Relaxed structures from a DFT study of the reaction Al(CH3)3(g) → Al(CH3)2* + CH3* (dissociative adsorption; Al(CH3)2 goes to the N atom and CH3 to the Al atom) at two bonded surface atoms (bare Al and bare N) on clean AlN(11-20)

They can include metastable forms and reference structures, such as a clean host or a free molecule. Learned potentials proposed many of the starting structures, and made any amorphous part.

A slab (Al40H16N40), relaxed in r2SCAN+rVV10 with the first 32 atoms held:
96
Lattice="10.7519 0 0 0 9.9456 0 0 0 25" pbc="T T F"
H 3.729 1.994 6
H 9.105 1.994 6
H 1.647 4.48 6
H 7.022 4.48 6
H 3.729 6.966 6
H 9.105 6.966 6
H 1.647 9.453 6
H 7.022 9.453 6
H 1.376 2.213 6.469
H 6.752 2.213 6.469
H 4 4.699 6.469
H 9.376 4.699 6.469
H 1.376 7.186 6.469
H 6.752 7.186 6.469
H 4 9.672 6.469
H 9.376 9.672 6.469
Al 0.896 0 7.3
Al 6.272 0 7.3
N 0.896 1.898 7.3
N 6.272 1.898 7.3
Al 4.48 2.486 7.3
Al 9.856 2.486 7.3
N 4.48 4.385 7.3
N 9.856 4.385 7.3
Al 0.896 4.973 7.3
Al 6.272 4.973 7.3
N 0.896 6.871 7.3
N 6.272 6.871 7.3
Al 4.48 7.459 7.3
Al 9.856 7.459 7.3
N 4.48 9.357 7.3
N 9.856 9.357 7.3
Al 3.56 0.022 8.847
Al 8.936 0.022 8.847
Al 1.815 2.508 8.847
Al 7.192 2.508 8.847
Al 3.56 4.995 8.847
Al 8.937 4.995 8.847
Al 1.815 7.481 8.847
Al 7.192 7.481 8.847
N 3.598 1.911 8.864
N 8.974 1.911 8.864
N 1.777 4.397 8.863
N 7.154 4.397 8.864
N 3.598 6.883 8.864
N 8.975 6.883 8.864
N 1.778 9.37 8.864
N 7.153 9.37 8.864
Al 0.885 0.016 10.396
Al 6.261 0.016 10.396
N 0.91 1.916 10.396
N 6.286 1.916 10.396
Al 4.491 2.503 10.396
Al 9.866 2.503 10.396
N 4.465 4.402 10.396
N 9.841 4.403 10.396
Al 0.885 4.988 10.396
Al 6.261 4.989 10.396
N 0.91 6.888 10.395
N 6.287 6.889 10.396
Al 4.491 7.474 10.397
Al 9.866 7.476 10.396
N 4.465 9.374 10.396
N 9.841 9.376 10.396
Al 3.571 0.005 11.997
Al 8.945 0.005 11.999
N 3.586 1.902 11.964
N 8.962 1.901 11.964
Al 1.805 2.491 11.997
Al 7.181 2.492 11.998
N 1.789 4.388 11.964
N 7.165 4.388 11.964
Al 3.57 4.978 11.999
Al 8.946 4.978 11.997
N 3.587 6.875 11.964
N 8.962 6.874 11.965
Al 1.805 7.465 11.997
Al 7.182 7.464 11.998
N 1.789 9.361 11.964
N 7.164 9.361 11.964
Al 0.738 0.107 13.323
Al 6.113 0.108 13.324
Al 4.638 2.595 13.324
Al 10.012 2.595 13.324
Al 0.738 5.082 13.323
Al 6.114 5.08 13.325
Al 4.637 7.567 13.325
Al 10.012 7.568 13.324
N 0.895 1.875 13.486
N 6.272 1.876 13.488
N 4.479 4.363 13.489
N 9.855 4.363 13.489
N 0.896 6.849 13.488
N 6.272 6.848 13.488
N 4.479 9.335 13.489
N 9.855 9.335 13.488

A slab (Al41C3H25N40), relaxed in r2SCAN+rVV10 with the first 32 atoms held:
109
Lattice="10.7519 0 0 0 9.9456 0 0 0 25" pbc="T T F"
H 3.729 1.994 6
H 9.105 1.994 6
H 1.647 4.48 6
H 7.022 4.48 6
H 3.729 6.966 6
H 9.105 6.966 6
H 1.647 9.453 6
H 7.022 9.453 6
H 1.376 2.213 6.469
H 6.752 2.213 6.469
H 4 4.699 6.469
H 9.376 4.699 6.469
H 1.376 7.186 6.469
H 6.752 7.186 6.469
H 4 9.672 6.469
H 9.376 9.672 6.469
Al 0.896 0 7.3
Al 6.272 0 7.3
N 0.896 1.898 7.3
N 6.272 1.898 7.3
Al 4.48 2.486 7.3
Al 9.856 2.486 7.3
N 4.48 4.385 7.3
N 9.856 4.385 7.3
Al 0.896 4.973 7.3
Al 6.272 4.973 7.3
N 0.896 6.871 7.3
N 6.272 6.871 7.3
Al 4.48 7.459 7.3
Al 9.856 7.459 7.3
N 4.48 9.357 7.3
N 9.856 9.357 7.3
Al 3.559 0.027 8.844
Al 8.937 0.023 8.843
Al 7.19 2.507 8.844
Al 8.938 4.995 8.845
Al 1.815 7.479 8.846
Al 7.192 7.481 8.842
N 3.601 1.917 8.874
N 8.974 1.911 8.86
Al 1.817 2.512 8.85
N 1.775 4.4 8.876
N 7.152 4.397 8.862
Al 3.558 4.989 8.853
N 3.598 6.879 8.864
N 8.973 6.883 8.86
N 1.779 9.37 8.863
N 7.154 9.368 8.859
Al 0.888 0.02 10.395
Al 6.257 0.017 10.385
N 0.914 1.92 10.4
N 6.281 1.913 10.385
Al 4.487 2.496 10.427
Al 9.869 2.506 10.389
N 4.463 4.401 10.42
N 9.844 4.403 10.391
Al 0.887 4.988 10.427
Al 6.259 4.99 10.387
N 0.913 6.888 10.392
N 6.277 6.887 10.386
Al 4.484 7.475 10.394
Al 9.87 7.474 10.389
N 4.46 9.375 10.394
N 9.846 9.375 10.387
N 8.957 1.905 11.94
N 7.161 4.386 11.946
N 8.951 6.873 11.944
N 7.169 9.352 11.938
Al 3.568 0.017 11.99
Al 8.942 0.013 11.977
N 3.588 1.913 11.997
Al 1.8 2.495 12.01
Al 7.173 2.49 11.98
N 1.781 4.398 12.014
Al 3.556 4.972 11.994
Al 8.955 4.978 11.989
N 3.583 6.868 11.975
Al 1.79 7.466 11.998
Al 7.182 7.462 11.976
N 1.789 9.366 11.965
Al 0.715 0.104 13.316
Al 6.153 0.113 13.302
Al 9.987 2.601 13.311
Al 6.158 5.075 13.31
Al 4.655 7.587 13.299
Al 9.989 7.579 13.302
N 0.87 1.872 13.49
N 6.297 1.878 13.465
Al 4.584 2.46 13.497
N 4.496 4.355 13.528
N 9.834 4.368 13.482
Al 0.748 5.077 13.454
N 6.273 6.841 13.476
N 0.863 6.877 13.466
N 4.506 9.348 13.471
N 9.826 9.346 13.479
H 1.48 3.785 14.806
H 3.812 1.072 14.959
H 1.713 5.625 15.171
Al 3.871 4.187 15.308
C 3.89 2.06 15.448
C 1.935 4.58 15.434
H 2.93 2.116 15.971
H 4.691 1.921 16.179
H 1.459 4.426 16.406
H 6.149 4.56 16.471
C 5.121 4.908 16.634
H 5.161 6.002 16.628
H 4.857 4.61 17.654

A slab (Al41C3H25N40), relaxed in r2SCAN+rVV10 with the first 32 atoms held:
109
Lattice="10.7519 0 0 0 9.9456 0 0 0 25" pbc="T T F"
H 3.729 1.994 6
H 9.105 1.994 6
H 1.647 4.48 6
H 7.022 4.48 6
H 3.729 6.966 6
H 9.105 6.966 6
H 1.647 9.453 6
H 7.022 9.453 6
H 1.376 2.213 6.469
H 6.752 2.213 6.469
H 4 4.699 6.469
H 9.376 4.699 6.469
H 1.376 7.186 6.469
H 6.752 7.186 6.469
H 4 9.672 6.469
H 9.376 9.672 6.469
Al 0.896 0 7.3
Al 6.272 0 7.3
N 0.896 1.898 7.3
N 6.272 1.898 7.3
Al 4.48 2.486 7.3
Al 9.856 2.486 7.3
N 4.48 4.385 7.3
N 9.856 4.385 7.3
Al 0.896 4.973 7.3
Al 6.272 4.973 7.3
N 0.896 6.871 7.3
N 6.272 6.871 7.3
Al 4.48 7.459 7.3
Al 9.856 7.459 7.3
N 4.48 9.357 7.3
N 9.856 9.357 7.3
Al 3.559 0.027 8.844
Al 8.937 0.023 8.843
Al 7.19 2.507 8.844
Al 8.939 4.995 8.846
Al 1.815 7.479 8.846
Al 7.192 7.481 8.842
N 3.601 1.917 8.874
N 8.974 1.911 8.86
Al 1.817 2.512 8.85
N 1.775 4.4 8.876
N 7.153 4.397 8.862
Al 3.558 4.989 8.853
N 3.598 6.879 8.864
N 8.973 6.883 8.86
N 1.779 9.37 8.863
N 7.154 9.368 8.859
Al 0.888 0.02 10.395
Al 6.257 0.017 10.385
N 0.914 1.92 10.399
N 6.281 1.913 10.385
Al 4.487 2.496 10.427
Al 9.869 2.506 10.389
N 4.463 4.401 10.42
N 9.844 4.403 10.391
Al 0.887 4.988 10.427
Al 6.259 4.991 10.387
N 0.913 6.888 10.392
N 6.277 6.887 10.386
Al 4.484 7.475 10.394
Al 9.87 7.474 10.389
N 4.46 9.375 10.394
N 9.846 9.375 10.387
N 8.957 1.905 11.941
N 7.161 4.386 11.946
N 8.951 6.873 11.944
N 7.169 9.352 11.938
Al 3.568 0.017 11.99
Al 8.942 0.013 11.977
N 3.588 1.913 11.996
Al 1.8 2.495 12.01
Al 7.173 2.49 11.98
N 1.78 4.398 12.013
Al 3.556 4.972 11.995
Al 8.955 4.978 11.99
N 3.583 6.868 11.976
Al 1.791 7.466 11.998
Al 7.182 7.462 11.976
N 1.789 9.366 11.965
Al 0.715 0.104 13.315
Al 6.153 0.113 13.302
Al 9.988 2.601 13.311
Al 6.158 5.075 13.311
Al 4.655 7.587 13.299
Al 9.989 7.579 13.301
N 0.87 1.872 13.49
N 6.298 1.878 13.465
Al 4.584 2.459 13.496
N 4.496 4.355 13.528
N 9.834 4.368 13.483
Al 0.748 5.077 13.454
N 6.273 6.841 13.476
N 0.863 6.877 13.466
N 4.506 9.348 13.471
N 9.826 9.346 13.479
H 1.49 3.784 14.799
H 3.808 1.074 14.957
H 1.718 5.625 15.168
Al 3.873 4.185 15.311
C 3.891 2.06 15.45
C 1.937 4.58 15.433
H 2.935 2.117 15.978
H 4.696 1.916 16.177
H 1.456 4.424 16.401
H 6.15 4.548 16.478
C 5.125 4.907 16.633
H 5.174 6.001 16.618
H 4.853 4.62 17.655

A slab (Al41C3H25N40), relaxed in r2SCAN+rVV10 with the first 32 atoms held:
109
Lattice="10.7519 0 0 0 9.9456 0 0 0 25" pbc="T T F"
H 3.729 1.994 6
H 9.105 1.994 6
H 1.647 4.48 6
H 7.022 4.48 6
H 3.729 6.966 6
H 9.105 6.966 6
H 1.647 9.453 6
H 7.022 9.453 6
H 1.376 2.213 6.469
H 6.752 2.213 6.469
H 4 4.699 6.469
H 9.376 4.699 6.469
H 1.376 7.186 6.469
H 6.752 7.186 6.469
H 4 9.672 6.469
H 9.376 9.672 6.469
Al 0.896 0 7.3
Al 6.272 0 7.3
N 0.896 1.898 7.3
N 6.272 1.898 7.3
Al 4.48 2.486 7.3
Al 9.856 2.486 7.3
N 4.48 4.385 7.3
N 9.856 4.385 7.3
Al 0.896 4.973 7.3
Al 6.272 4.973 7.3
N 0.896 6.871 7.3
N 6.272 6.871 7.3
Al 4.48 7.459 7.3
Al 9.856 7.459 7.3
N 4.48 9.357 7.3
N 9.856 9.357 7.3
Al 3.561 0.026 8.845
Al 8.934 0.022 8.844
Al 1.818 2.508 8.847
Al 7.188 2.512 8.846
Al 3.564 4.992 8.848
Al 8.932 4.994 8.846
Al 1.816 7.481 8.846
Al 7.191 7.479 8.846
N 3.601 1.914 8.871
N 8.972 1.911 8.861
N 1.779 4.397 8.865
N 7.148 4.4 8.873
N 3.598 6.881 8.863
N 8.974 6.882 8.863
N 1.779 9.37 8.863
N 7.153 9.368 8.86
Al 0.884 0.017 10.393
Al 6.262 0.018 10.39
N 0.91 1.917 10.395
N 6.285 1.916 10.389
Al 4.491 2.499 10.417
Al 9.864 2.502 10.392
N 4.466 4.4 10.403
N 9.841 4.402 10.394
Al 0.883 4.99 10.393
Al 6.262 4.988 10.423
N 0.91 6.889 10.395
N 6.284 6.887 10.39
Al 4.492 7.477 10.391
Al 9.865 7.475 10.394
N 4.465 9.377 10.393
N 9.842 9.375 10.391
N 7.17 9.351 11.945
Al 3.567 0.011 11.989
Al 8.943 0.007 11.988
N 3.58 1.906 11.98
N 8.96 1.903 11.954
Al 1.803 2.493 11.996
Al 7.171 2.496 11.993
N 1.788 4.393 11.966
N 7.161 4.391 11.989
Al 3.571 4.99 11.969
Al 8.939 4.974 11.99
N 3.581 6.881 11.96
N 8.962 6.871 11.961
Al 1.802 7.468 11.997
Al 7.175 7.455 11.992
N 1.786 9.364 11.963
Al 0.731 0.113 13.318
Al 6.133 0.104 13.304
Al 10.006 2.592 13.314
Al 0.72 5.087 13.312
Al 4.652 7.583 13.298
Al 10.006 7.572 13.319
Al 4.573 2.488 13.449
N 4.483 4.372 13.45
N 0.891 1.882 13.491
N 6.274 1.869 13.46
N 9.842 4.361 13.493
Al 6.228 5.049 13.476
N 0.889 6.852 13.489
N 6.267 6.854 13.475
N 9.849 9.34 13.485
N 4.483 9.35 13.482
H 3.845 1.296 15.024
H 7.556 4.402 15.004
Al 4.513 4.271 15.299
C 3.901 2.288 15.517
C 6.595 4.489 15.552
H 2.869 2.463 15.838
H 6.645 3.557 16.132
H 6.742 5.336 16.225
H 2.451 5.408 16.332
H 4.506 2.041 16.398
H 3.843 6.476 16.416
C 3.531 5.43 16.517
H 3.677 5.164 17.568

A slab (Al41C3H25N40), relaxed in r2SCAN+rVV10 with the first 32 atoms held:
109
Lattice="10.7519 0 0 0 9.9456 0 0 0 25" pbc="T T F"
H 3.729 1.994 6
H 9.105 1.994 6
H 1.647 4.48 6
H 7.022 4.48 6
H 3.729 6.966 6
H 9.105 6.966 6
H 1.647 9.453 6
H 7.022 9.453 6
H 1.376 2.213 6.469
H 6.752 2.213 6.469
H 4 4.699 6.469
H 9.376 4.699 6.469
H 1.376 7.186 6.469
H 6.752 7.186 6.469
H 4 9.672 6.469
H 9.376 9.672 6.469
Al 0.896 0 7.3
Al 6.272 0 7.3
N 0.896 1.898 7.3
N 6.272 1.898 7.3
Al 4.48 2.486 7.3
Al 9.856 2.486 7.3
N 4.48 4.385 7.3
N 9.856 4.385 7.3
Al 0.896 4.973 7.3
Al 6.272 4.973 7.3
N 0.896 6.871 7.3
N 6.272 6.871 7.3
Al 4.48 7.459 7.3
Al 9.856 7.459 7.3
N 4.48 9.357 7.3
N 9.856 9.357 7.3
Al 3.56 0.029 8.843
Al 8.936 0.022 8.843
Al 1.821 2.51 8.845
Al 7.187 2.511 8.849
Al 3.564 4.991 8.844
Al 8.93 4.994 8.845
Al 1.815 7.482 8.845
Al 7.19 7.478 8.846
N 3.605 1.918 8.877
N 8.971 1.911 8.862
N 1.779 4.399 8.865
N 7.146 4.399 8.876
N 3.598 6.88 8.861
N 8.972 6.882 8.861
N 1.779 9.371 8.862
N 7.155 9.367 8.857
Al 0.884 0.019 10.393
Al 6.263 0.008 10.385
N 0.914 1.919 10.391
N 6.287 1.907 10.402
Al 4.494 2.494 10.434
Al 9.869 2.504 10.39
N 4.475 4.394 10.398
N 9.835 4.402 10.394
Al 0.877 4.992 10.392
Al 6.265 4.994 10.431
N 0.904 6.891 10.39
N 6.282 6.89 10.39
Al 4.491 7.485 10.387
Al 9.859 7.474 10.395
N 4.464 9.384 10.388
N 9.842 9.375 10.39
Al 3.569 5.003 11.921
N 3.575 6.885 11.942
N 7.175 9.348 11.943
Al 3.566 0.018 11.99
Al 8.95 0.008 11.987
N 3.595 1.916 12.003
N 8.965 1.905 11.954
Al 1.81 2.494 11.991
Al 7.185 2.508 11.971
N 1.795 4.397 11.957
N 7.138 4.385 12
Al 8.93 4.972 11.995
N 8.954 6.87 11.963
Al 7.163 7.437 12.006
Al 1.797 7.476 11.989
N 1.787 9.369 11.96
Al 0.742 0.114 13.327
Al 6.13 0.075 13.287
Al 10.023 2.596 13.309
Al 0.735 5.093 13.31
Al 4.645 7.566 13.298
Al 10.004 7.577 13.317
N 0.902 1.882 13.481
N 6.302 1.873 13.472
N 4.422 4.416 13.496
N 9.861 4.362 13.477
N 6.25 6.826 13.48
N 0.887 6.861 13.478
N 4.492 9.338 13.457
N 9.854 9.345 13.481
Al 4.436 2.475 13.609
Al 6.259 5.004 13.569
C 3.703 4.939 14.674
H 3.543 6.038 14.651
H 2.69 4.506 14.779
H 7.975 5.033 15.052
Al 6.155 2.364 15.329
C 7.08 4.476 15.38
H 4.207 4.695 15.613
H 7.615 3.7 15.951
H 8.365 1.232 16.077
H 6.578 5.097 16.127
H 6.99 0.198 16.433
C 7.331 1.241 16.447
H 7.364 1.534 17.5
